Relaxed structures from a DFT study of these cases:
- a regular Si-Si bond with added 2 H near the interface of SiO2 on Si(001)
- a regular Si-Si bond near the interface of SiO2 on Si(001)

They can include metastable forms and reference structures, such as a clean host or a free molecule. Learned potentials proposed many of the starting structures, and made any amorphous part.

A periodic cell (H8O86Si166, charge +2), relaxed in r2SCAN:
260
Lattice="12.1738 0 0 0 12.1738 0 -0.3008 0.1299 29.8115" pbc="T T T"
H 8.701 6.79 0.1
Si 9.329 11.255 0.101
O 3.8 1.403 0.184
O 5.932 6.06 0.202
Si 2.559 8.99 0.413
O 10.331 10.021 0.4
Si 2.256 0.926 0.525
Si 11.855 7.714 0.564
Si 7.071 10.605 0.599
Si 5.273 1.927 0.689
Si 11.897 3.885 0.701
Si 4.399 5.518 0.708
Si 9.56 3.228 0.872
O 9.902 0.233 1.065
Si 7.223 6.558 1.072
Si 2.333 10.999 1.682
Si 10.898 9.42 1.849
Si 6.09 0.096 1.931
Si 1.099 2.419 1.941
Si 12.07 5.866 1.918
Si 3.5 7.347 1.856
Si 7.161 8.685 1.981
Si 4.788 3.702 2.104
Si 8.398 4.846 2.107
Si 9.663 1.363 2.239
Si 0.497 10.412 3.128
Si 4.163 11.567 3.162
Si 2.882 3.121 3.334
Si 1.717 6.647 3.253
Si 5.296 7.996 3.285
Si 9.062 9.083 3.325
Si 7.792 0.68 3.438
Si 10.245 5.557 3.382
Si 11.577 1.779 3.456
Si 6.593 4.24 3.468
Si 1.093 8.555 4.536
Si 3.526 1.212 4.586
Si 10.874 3.675 4.694
Si 2.334 4.918 4.717
Si 5.982 6.165 4.676
Si 4.734 9.814 4.653
Si 8.442 10.954 4.669
Si 12.114 12.095 4.714
Si 7.191 2.445 4.828
Si 9.64 7.334 4.765
Si 1.76 0.593 6.028
Si 5.309 1.819 6.048
Si 4.17 5.524 6.047
Si 11.507 7.97 6.027
Si 2.903 9.15 5.976
Si 6.594 10.359 6.019
Si 9.06 3.071 6.085
Si 0.507 4.304 6.059
Si 7.795 6.729 6.076
Si 10.256 11.551 6.051
Si 9.665 1.225 7.403
Si 1.128 2.446 7.374
Si 4.759 3.673 7.392
Si 8.421 4.896 7.426
Si 12.088 6.134 7.401
Si 3.548 7.352 7.386
Si 7.196 8.554 7.422
Si 10.866 9.752 7.428
Si 2.343 10.957 7.394
Si 5.978 12.181 7.394
Si 7.817 0.635 8.741
Si 2.941 3.071 8.749
Si 11.485 1.852 8.755
Si 6.587 4.27 8.765
Si 10.261 5.519 8.761
Si 1.74 6.722 8.759
Si 5.375 7.934 8.774
Si 9.033 9.141 8.784
Si 0.518 10.385 8.77
Si 4.162 11.559 8.758
Si -0.082 0.048 10.128
Si 3.554 1.239 10.098
Si 7.224 2.455 10.119
Si 10.889 3.689 10.116
Si 2.362 4.894 10.121
Si 5.976 6.091 10.14
Si 9.628 7.302 10.148
Si 1.114 8.543 10.107
Si 4.776 9.757 10.13
Si 8.428 10.995 10.111
Si 1.741 0.655 11.491
Si 5.385 1.84 11.452
Si 9.053 3.101 11.474
Si 0.559 4.273 11.484
Si 4.161 5.491 11.529
Si 7.805 6.676 11.518
Si 11.47 7.922 11.471
Si 2.941 9.131 11.456
Si 6.603 10.392 11.472
Si 10.252 11.621 11.467
Si 9.675 1.295 12.829
Si -0.039 6.099 12.823
Si 7.182 8.546 12.8
Si 10.826 9.763 12.782
Si 2.329 10.957 12.78
Si 5.991 12.22 12.837
Si 1.183 2.48 12.9
Si 4.805 3.634 12.856
Si 8.439 4.863 12.927
Si 3.528 7.343 12.868
Si 8.985 9.193 14.134
Si 0.496 10.322 14.102
Si 4.139 11.546 14.143
Si 7.825 0.745 14.168
Si 11.493 1.898 14.218
Si 10.349 5.511 14.197
Si 5.37 7.975 14.182
Si 3.051 3.007 14.292
Si 6.576 4.223 14.29
Si 1.733 6.694 14.264
Si 8.367 11.065 15.447
Si -0.101 12.153 15.429
Si 5.98 6.161 15.507
Si 9.719 7.4 15.453
Si 3.592 1.099 15.635
Si 10.925 3.71 15.64
Si 2.512 4.887 15.608
Si 1.051 8.546 15.573
Si 4.774 9.78 15.568
Si 7.156 2.391 15.758
Si 7.947 6.583 16.675
Si 10.277 11.443 16.733
Si 1.776 0.105 16.816
Si 2.829 9.356 16.838
Si 6.445 10.924 16.794
Si 8.9 3.548 16.9
Si 0.686 4.325 16.924
Si 11.25 8.471 16.9
Si 5.545 1.049 17
Si 4.308 5.572 17.033
O 8.301 5.057 17.158
O 10.727 9.963 17.273
O 2.321 10.825 17.342
O 0.41 5.795 17.578
H 4.797 4.351 17.743
H 10.029 0.16 17.899
O 7.847 7.611 17.941
O 1.269 0.779 18.211
O 1.033 3.37 18.208
O 3.068 8.43 18.186
O 6.897 10.157 18.193
O 9.265 3.096 18.438
O 11.357 7.853 18.412
Si 4.146 7.305 18.667
Si 11.733 6.35 18.829
Si 7.033 8.674 18.833
Si 1.595 2.111 19.046
O 10.403 5.467 18.997
O 5.538 8.082 18.997
Si 4.619 1.373 19.191
O 3.206 2.212 19.235
Si 9.695 4.15 19.598
O 4.349 12.05 19.809
O 5.629 2.171 20.186
O 0.462 6.331 20.156
O 3.716 6.722 20.153
O 7.842 8.815 20.23
O 8.419 4.649 20.431
O 0.811 1.992 20.462
O 10.773 3.43 20.533
H 2.154 11.016 20.586
O 6.085 5.741 20.795
Si 3.48 11.417 21.043
O 10.61 0.88 21.145
O 8.011 1.484 21.061
H 2.423 8.029 21.1
O 8.739 11.154 21.139
Si 11.561 2.203 21.187
Si 4.721 6.374 21.392
Si 6.565 2.053 21.495
Si 7.284 4.937 21.51
Si 8.144 9.707 21.539
Si 9.122 0.461 21.634
Si 0.582 6.939 21.634
O 4.241 10.132 21.681
O 1.739 8.051 21.778
O 6.746 3.536 22.124
O 11.35 7.62 22.053
O 3.352 0.375 22.205
O 5.082 7.718 22.208
O 4.044 5.263 22.355
O 6.76 9.827 22.358
O 9.236 9.051 22.535
O 5.872 1.105 22.626
O 0.832 5.674 22.623
Si 5.259 9.279 22.578
O 11.812 2.636 22.736
O 7.803 5.851 22.755
Si 4.35 1.158 23.194
O 3.891 2.705 23.207
O 10.001 4.564 23.198
Si 10.412 8.205 23.2
O 9.031 0.569 23.256
Si 3.913 4.253 23.605
Si 11.037 3.508 23.85
Si 8.979 5.639 23.835
O 9.764 7.027 24.116
Si 1.105 5.317 24.155
O 11.337 9.091 24.241
O 4.989 9.437 24.187
O 2.51 4.578 24.348
O 11.286 0.197 24.466
Si 9.852 0.947 24.578
O 4.273 0.463 24.671
O -0.057 4.343 24.731
O 5.083 4.504 24.715
O 10.147 2.522 24.774
O 1.11 6.715 25.004
O 1.718 11.991 24.954
O 4.809 7.048 25.145
O 8.415 5.096 25.247
Si 5.444 8.506 25.423
O 7.079 8.487 25.589
Si 0.245 12.181 25.583
Si 3.116 0.12 25.738
Si 11.168 9.456 25.785
O 9.06 0.441 25.877
Si 4.986 5.621 25.876
O 9.614 9.396 26.141
O -0.203 10.748 26.301
O 0.321 1.33 26.541
Si 1.25 7.348 26.454
O 2.267 8.575 26.509
Si 8.059 9.271 26.603
O 2.92 1.405 26.715
Si 7.78 5.067 26.712
O 11.88 8.132 26.71
O 3.345 11.028 26.719
O 3.736 5.265 26.826
O 6.335 5.781 26.757
O 7.465 10.749 26.818
O 4.851 8.977 26.863
O 7.479 3.572 27.205
Si 8.261 12.123 27.164
Si 3.381 9.517 27.256
Si 1.567 1.924 27.442
O 1.758 3.548 27.597
O 1.423 6.204 27.575
H 11.433 7.931 27.602
O 7.217 1.044 27.706
O 8.825 5.866 27.709
Si 2.509 4.975 27.821
O 8.197 8.44 28.005
Si 7.259 2.506 28.393
O 9.295 11.783 28.36
Si 9.041 7.2 28.579
O 3.108 9.402 28.844
O 1.263 1.205 28.862
O 10.611 7.548 28.928
H -0.195 4.24 29.094
O 5.874 2.628 29.234
H 5.983 10.472 29.177
O 8.546 2.721 29.342
O 3.118 5.13 29.309
O 0.78 8.483 29.752

A periodic cell (H8O86Si166, charge +1, net moment 1 μB), relaxed in r2SCAN:
260
Lattice="12.1738 0 0 0 12.1738 0 -0.3008 0.1299 29.8115" pbc="T T T"
O 5.802 6.022 0.063
Si 9.342 11.261 0.098
O 3.807 1.402 0.175
H 9.07 6.898 0.273
Si 2.62 9.007 0.435
O 10.328 10 0.374
Si 2.261 0.935 0.515
Si 11.941 7.736 0.613
Si 7.082 10.635 0.582
Si 5.275 1.932 0.694
Si 11.903 3.875 0.69
Si 4.321 5.499 0.671
Si 9.568 3.209 0.862
O 9.945 0.191 1.105
Si 6.9 6.475 1.235
Si 2.348 11.014 1.686
Si 10.889 9.43 1.836
Si 6.094 0.104 1.931
Si 1.105 2.422 1.942
Si 12.066 5.852 1.918
Si 3.51 7.34 1.869
Si 7.144 8.674 1.898
Si 8.366 4.854 2.015
Si 4.779 3.715 2.094
Si 9.672 1.355 2.24
Si 0.496 10.42 3.116
Si 4.171 11.571 3.169
Si 2.887 3.121 3.334
Si 10.197 5.551 3.335
Si 1.714 6.658 3.253
Si 5.333 7.987 3.26
Si 9.028 9.067 3.279
Si 7.794 0.679 3.437
Si 6.608 4.245 3.436
Si 11.578 1.787 3.457
Si 1.079 8.561 4.533
Si 3.524 1.211 4.586
Si 4.721 9.797 4.641
Si 8.43 10.936 4.645
Si 10.855 3.689 4.674
Si 2.331 4.92 4.713
Si 5.983 6.159 4.656
Si 9.618 7.329 4.734
Si 12.106 12.097 4.709
Si 7.175 2.445 4.814
Si 1.754 0.59 6.023
Si 5.306 1.816 6.046
Si 0.493 4.309 6.042
Si 4.174 5.526 6.038
Si 11.484 7.967 6.006
Si 2.893 9.155 5.973
Si 6.578 10.355 6.003
Si 10.24 11.543 6.033
Si 9.046 3.07 6.071
Si 7.783 6.724 6.065
Si 9.654 1.222 7.386
Si 1.115 2.448 7.36
Si 4.749 3.671 7.384
Si 8.415 4.894 7.415
Si 12.075 6.137 7.387
Si 3.538 7.351 7.375
Si 7.187 8.553 7.408
Si 10.851 9.749 7.415
Si 2.329 10.954 7.392
Si 5.97 12.174 7.386
Si 7.808 0.633 8.731
Si 11.473 1.849 8.742
Si 2.93 3.069 8.738
Si 1.728 6.722 8.747
Si 6.579 4.269 8.755
Si 10.252 5.517 8.752
Si 5.365 7.933 8.763
Si 9.02 9.14 8.775
Si 0.502 10.383 8.762
Si 4.153 11.556 8.752
Si -0.095 0.046 10.119
Si 3.543 1.237 10.09
Si 7.215 2.454 10.111
Si 10.88 3.686 10.107
Si 2.35 4.892 10.111
Si 5.967 6.09 10.131
Si 9.618 7.301 10.139
Si 1.102 8.541 10.098
Si 4.766 9.755 10.123
Si 8.419 10.994 10.103
Si 5.375 1.839 11.444
Si 2.93 9.129 11.448
Si 1.73 0.653 11.483
Si 9.044 3.099 11.467
Si 0.549 4.271 11.476
Si 4.151 5.489 11.519
Si 7.795 6.675 11.51
Si 11.46 7.919 11.465
Si 6.594 10.391 11.465
Si 10.241 11.62 11.462
Si 9.666 1.295 12.824
Si 4.796 3.633 12.85
Si -0.048 6.095 12.817
Si 7.173 8.545 12.793
Si 10.819 9.762 12.776
Si 2.319 10.955 12.773
Si 5.98 12.22 12.831
Si 1.173 2.478 12.895
Si 8.431 4.862 12.921
Si 3.517 7.34 12.859
Si 8.977 9.191 14.126
Si 0.489 10.321 14.098
Si 4.128 11.546 14.137
Si 7.815 0.747 14.164
Si 11.483 1.898 14.216
Si 10.341 5.507 14.194
Si 5.36 7.974 14.174
Si 3.041 3.006 14.288
Si 6.567 4.222 14.286
Si 1.724 6.692 14.258
Si 9.713 7.399 15.446
Si 8.359 11.064 15.438
Si -0.108 12.151 15.427
Si 5.971 6.162 15.501
Si 3.582 1.097 15.633
Si 10.915 3.707 15.643
Si 2.505 4.887 15.605
Si 1.046 8.545 15.569
Si 4.764 9.778 15.562
Si 7.148 2.392 15.758
Si 7.938 6.588 16.665
Si 10.267 11.441 16.727
Si 1.769 0.102 16.818
Si 2.824 9.351 16.839
Si 6.435 10.925 16.784
Si 8.888 3.553 16.908
Si 0.68 4.323 16.923
Si 11.244 8.469 16.894
Si 5.536 1.047 16.998
Si 4.302 5.571 17.032
O 8.288 5.063 17.153
O 10.716 9.96 17.266
O 2.314 10.821 17.342
O 0.4 5.79 17.578
H 4.794 4.347 17.734
H 10.019 0.157 17.893
O 7.841 7.621 17.927
O 1.264 0.776 18.214
O 1.038 3.366 18.202
O 3.067 8.424 18.188
O 6.886 10.163 18.183
O 11.357 7.855 18.407
O 9.242 3.111 18.451
Si 4.146 7.301 18.674
Si 11.727 6.352 18.83
Si 7.03 8.681 18.826
Si 1.595 2.109 19.047
O 10.388 5.479 18.992
O 5.537 8.083 18.992
Si 4.619 1.364 19.197
O 3.207 2.206 19.233
Si 9.69 4.163 19.609
O 4.348 12.043 19.817
O 5.632 2.165 20.184
O 0.457 6.326 20.153
O 3.729 6.717 20.162
O 7.845 8.829 20.215
O 0.815 2 20.465
O 10.786 3.443 20.52
O 8.433 4.665 20.466
H 2.161 11.011 20.608
O 6.099 5.748 20.816
O 10.616 0.896 21.139
O 8.015 1.485 21.053
H 2.432 7.997 21.093
O 8.754 11.162 21.134
Si 3.485 11.421 21.065
Si 11.565 2.219 21.192
Si 4.733 6.38 21.411
Si 6.569 2.047 21.495
Si 7.289 4.939 21.544
Si 8.155 9.714 21.529
Si 9.131 0.469 21.634
Si 0.583 6.931 21.637
O 4.247 10.151 21.724
O 1.737 8.05 21.758
O 6.746 3.528 22.127
O 11.353 7.609 22.055
O 3.352 0.399 22.204
O 5.088 7.733 22.211
O 6.77 9.84 22.344
O 4.061 5.274 22.379
O 9.241 9.039 22.507
O 5.88 1.09 22.62
O 0.851 5.661 22.612
Si 5.278 9.288 22.601
O 11.81 2.66 22.735
O 7.786 5.838 22.805
Si 4.362 1.161 23.203
O 3.93 2.713 23.213
O 9.988 4.57 23.225
Si 10.422 8.219 23.202
O 9.04 0.587 23.253
Si 3.927 4.258 23.629
Si 11.041 3.522 23.864
Si 8.98 5.653 23.877
O 9.766 7.044 24.116
Si 1.121 5.33 24.156
O 11.329 9.126 24.217
O 5.042 9.433 24.211
O 2.509 4.553 24.347
O 11.31 0.21 24.433
Si 9.875 0.946 24.575
O 4.284 0.457 24.671
O -0.053 4.365 24.732
O 5.083 4.512 24.748
O 10.162 2.523 24.783
O 1.733 11.986 24.938
O 1.166 6.732 24.971
O 4.832 7.053 25.173
O 8.447 5.138 25.31
Si 5.485 8.503 25.458
O 7.117 8.468 25.629
Si 0.253 12.161 25.564
Si 3.122 12.281 25.738
Si 11.22 9.4 25.801
O 9.085 0.427 25.868
Si 4.987 5.628 25.916
O 9.647 9.383 26.144
O -0.197 10.749 26.279
Si 1.209 7.386 26.433
O 0.325 1.313 26.524
O 2.321 8.541 26.53
Si 8.113 9.255 26.632
O 2.923 1.393 26.712
O -0.256 8.148 26.664
O 3.357 11.016 26.712
Si 7.791 5.09 26.772
O 6.338 5.783 26.791
O 7.509 10.734 26.84
O 3.734 5.271 26.861
O 4.893 8.993 26.887
O 7.497 3.582 27.229
Si 8.288 12.12 27.163
Si 3.406 9.506 27.265
Si 1.562 1.92 27.422
O 1.732 3.544 27.541
O 1.382 6.199 27.529
O 7.227 1.044 27.671
Si 2.456 4.983 27.799
O 8.81 5.874 27.805
H 11.272 7.821 27.995
O 8.251 8.446 28.05
Si 7.274 2.491 28.393
O 9.325 11.825 28.369
Si 9.065 7.209 28.673
O 10.741 7.574 28.843
O 1.263 1.221 28.856
O 3.152 9.424 28.86
H -0.171 4.237 29.089
O 5.892 2.607 29.239
H 5.999 10.54 29.151
O 8.57 2.664 29.338
O 2.986 5.1 29.321
O 0.839 8.499 29.778

A periodic cell (H8O86Si166, charge +2), relaxed in r2SCAN:
260
Lattice="12.1738 0 0 0 12.1738 0 -0.3008 0.1299 29.8115" pbc="T T T"
Si 9.329 11.247 0.092
O 3.804 1.402 0.176
O 5.909 6.056 0.209
H 8.88 6.838 0.16
Si 2.603 9.008 0.416
O 10.318 9.995 0.386
Si 2.258 0.932 0.51
Si 11.923 7.734 0.623
Si 7.066 10.61 0.584
Si 5.276 1.928 0.678
Si 11.898 3.876 0.685
Si 4.369 5.509 0.699
Si 9.562 3.211 0.859
O 9.914 0.2 1.082
Si 7.186 6.549 1.094
Si 2.343 11.011 1.679
Si 10.894 9.437 1.847
Si 6.092 0.098 1.923
Si 1.101 2.418 1.935
Si 12.07 5.847 1.917
Si 3.505 7.347 1.859
Si 7.162 8.69 1.967
Si 4.781 3.699 2.095
Si 8.398 4.837 2.088
Si 9.667 1.352 2.235
Si 0.504 10.422 3.121
Si 4.167 11.573 3.16
Si 2.881 3.12 3.331
Si 1.718 6.654 3.252
Si 5.303 7.989 3.283
Si 9.06 9.081 3.32
Si 7.792 0.68 3.432
Si 11.578 1.781 3.45
Si 10.236 5.557 3.374
Si 6.589 4.242 3.455
Si 1.089 8.56 4.531
Si 3.527 1.214 4.586
Si 4.739 9.816 4.646
Si 10.873 3.676 4.688
Si 2.333 4.918 4.712
Si 5.986 6.162 4.674
Si 8.442 10.955 4.664
Si 12.115 12.099 4.712
Si 7.191 2.446 4.819
Si 9.639 7.334 4.761
Si 1.761 0.594 6.026
Si 5.31 1.823 6.044
Si 4.169 5.525 6.043
Si 11.506 7.972 6.024
Si 2.905 9.151 5.969
Si 6.595 10.359 6.016
Si 10.257 11.552 6.046
Si 9.058 3.073 6.08
Si 0.505 4.307 6.054
Si 7.796 6.729 6.075
Si 9.664 1.226 7.398
Si 1.127 2.448 7.37
Si 4.759 3.675 7.39
Si 8.422 4.896 7.424
Si 12.087 6.135 7.397
Si 3.548 7.353 7.382
Si 7.197 8.555 7.42
Si 10.865 9.754 7.425
Si 2.344 10.957 7.389
Si 5.979 12.183 7.39
Si 7.817 0.636 8.738
Si 2.94 3.073 8.746
Si 11.484 1.853 8.751
Si 6.586 4.271 8.763
Si 10.261 5.52 8.759
Si 1.74 6.723 8.756
Si 5.374 7.935 8.771
Si 9.033 9.142 8.783
Si 0.519 10.385 8.767
Si 4.162 11.561 8.755
Si -0.082 0.049 10.124
Si 3.554 1.24 10.095
Si 7.224 2.457 10.117
Si 10.889 3.69 10.114
Si 2.361 4.895 10.119
Si 5.976 6.092 10.138
Si 9.628 7.303 10.146
Si 1.113 8.544 10.104
Si 4.776 9.759 10.127
Si 8.428 10.996 10.109
Si 1.74 0.656 11.489
Si 5.384 1.841 11.45
Si 9.053 3.102 11.472
Si 0.559 4.274 11.482
Si 4.161 5.492 11.527
Si 7.805 6.677 11.516
Si 11.47 7.923 11.47
Si 2.94 9.132 11.454
Si 6.603 10.393 11.47
Si 10.252 11.622 11.464
Si 9.675 1.296 12.828
Si -0.039 6.099 12.821
Si 7.182 8.547 12.799
Si 10.826 9.764 12.78
Si 2.328 10.958 12.778
Si 5.99 12.221 12.835
Si 1.183 2.481 12.899
Si 4.804 3.635 12.855
Si 8.438 4.864 12.926
Si 3.527 7.344 12.866
Si 8.985 9.194 14.132
Si 0.496 10.323 14.101
Si 4.138 11.548 14.141
Si 7.825 0.746 14.167
Si 11.493 1.9 14.218
Si 10.349 5.511 14.195
Si 5.37 7.976 14.179
Si 3.05 3.008 14.293
Si 6.575 4.223 14.29
Si 1.733 6.694 14.263
Si 8.367 11.066 15.444
Si -0.101 12.154 15.428
Si 5.978 6.162 15.505
Si 9.719 7.401 15.451
Si 3.592 1.099 15.635
Si 10.925 3.712 15.642
Si 2.512 4.889 15.609
Si 1.051 8.546 15.572
Si 4.774 9.781 15.565
Si 7.155 2.391 15.757
Si 7.946 6.586 16.671
Si 10.276 11.444 16.732
Si 1.776 0.105 16.817
Si 2.83 9.354 16.837
Si 6.444 10.925 16.793
Si 8.898 3.55 16.901
Si 0.686 4.328 16.928
Si 11.25 8.469 16.9
Si 5.544 1.049 17.001
Si 4.308 5.572 17.033
O 8.297 5.059 17.151
O 10.727 9.962 17.268
O 2.321 10.824 17.338
O 0.412 5.795 17.584
H 4.799 4.348 17.735
H 10.028 0.16 17.897
O 7.848 7.615 17.934
O 1.269 0.777 18.211
O 1.035 3.366 18.204
O 3.07 8.427 18.183
O 6.896 10.158 18.189
O 9.259 3.099 18.438
O 11.357 7.853 18.41
Si 4.147 7.304 18.671
Si 11.732 6.351 18.835
Si 7.035 8.676 18.832
Si 1.595 2.11 19.047
O 10.398 5.469 18.991
O 5.54 8.082 18.992
Si 4.618 1.371 19.196
O 3.207 2.212 19.232
Si 9.694 4.153 19.6
O 4.345 12.047 19.808
O 5.63 2.168 20.187
O 0.454 6.331 20.164
O 3.719 6.721 20.154
O 7.846 8.818 20.225
O 8.42 4.652 20.434
O 0.812 1.994 20.462
O 10.776 3.433 20.527
H 2.153 11.014 20.588
O 6.084 5.738 20.797
Si 3.479 11.415 21.047
O 10.611 0.886 21.143
O 8.012 1.483 21.057
H 2.425 8.014 21.099
O 8.743 11.156 21.131
Si 11.562 2.208 21.189
Si 4.723 6.373 21.398
Si 6.567 2.05 21.496
Si 7.284 4.936 21.515
Si 8.15 9.71 21.537
Si 9.124 0.461 21.633
Si 0.577 6.94 21.645
O 4.241 10.133 21.685
O 1.738 8.052 21.773
O 6.747 3.533 22.125
O 11.348 7.626 22.06
O 3.353 0.378 22.203
O 5.087 7.721 22.205
O 6.761 9.833 22.348
O 4.046 5.266 22.363
O 9.236 9.052 22.531
O 5.874 1.099 22.626
O 0.832 5.676 22.63
Si 5.264 9.281 22.579
O 11.812 2.646 22.734
O 7.799 5.85 22.76
Si 4.351 1.157 23.196
O 3.9 2.705 23.204
O 9.999 4.571 23.201
Si 10.417 8.221 23.211
O 9.03 0.57 23.254
Si 3.909 4.251 23.61
Si 8.981 5.65 23.836
Si 11.037 3.515 23.852
O 9.759 7.038 24.117
Si 1.106 5.326 24.168
O 11.33 9.109 24.244
O 5.004 9.438 24.188
O 2.503 4.563 24.347
O 11.292 0.205 24.456
Si 9.859 0.948 24.572
O 4.272 0.461 24.67
O -0.061 4.347 24.736
O 5.075 4.502 24.725
O 10.143 2.526 24.769
O 1.129 6.714 25.013
O 1.718 11.988 24.951
O 4.825 7.048 25.144
O 8.417 5.11 25.253
Si 5.457 8.507 25.425
O 7.093 8.48 25.591
Si 0.24 12.165 25.579
Si 3.112 0.114 25.736
Si 11.209 9.402 25.821
O 9.063 0.448 25.874
Si 4.977 5.624 25.882
O 9.63 9.391 26.15
O -0.207 10.749 26.302
O 0.319 1.325 26.534
Si 1.186 7.38 26.464
O 2.284 8.552 26.53
Si 8.083 9.269 26.591
O 2.919 1.401 26.715
Si 7.772 5.062 26.71
O 11.886 8.142 26.715
O 3.349 11.023 26.716
O 3.725 5.279 26.833
O 6.326 5.768 26.771
O 7.477 10.741 26.821
O 4.867 8.982 26.863
O 7.487 3.562 27.197
Si 3.387 9.508 27.248
Si 8.267 12.119 27.155
Si 1.561 1.928 27.426
O 1.748 3.552 27.584
O 1.393 6.21 27.576
O 7.213 1.032 27.702
O 8.81 5.854 27.733
Si 2.479 4.993 27.805
H 11.228 7.818 27.989
O 8.201 8.438 28.01
Si 7.261 2.496 28.381
O 9.299 11.794 28.362
Si 9.031 7.197 28.575
O 3.141 9.414 28.849
O 1.258 1.218 28.857
O 10.677 7.565 28.852
H -0.193 4.243 29.081
O 5.88 2.629 29.23
H 5.976 10.472 29.167
O 8.55 2.703 29.333
O 3.087 5.13 29.305
O 0.816 8.493 29.777
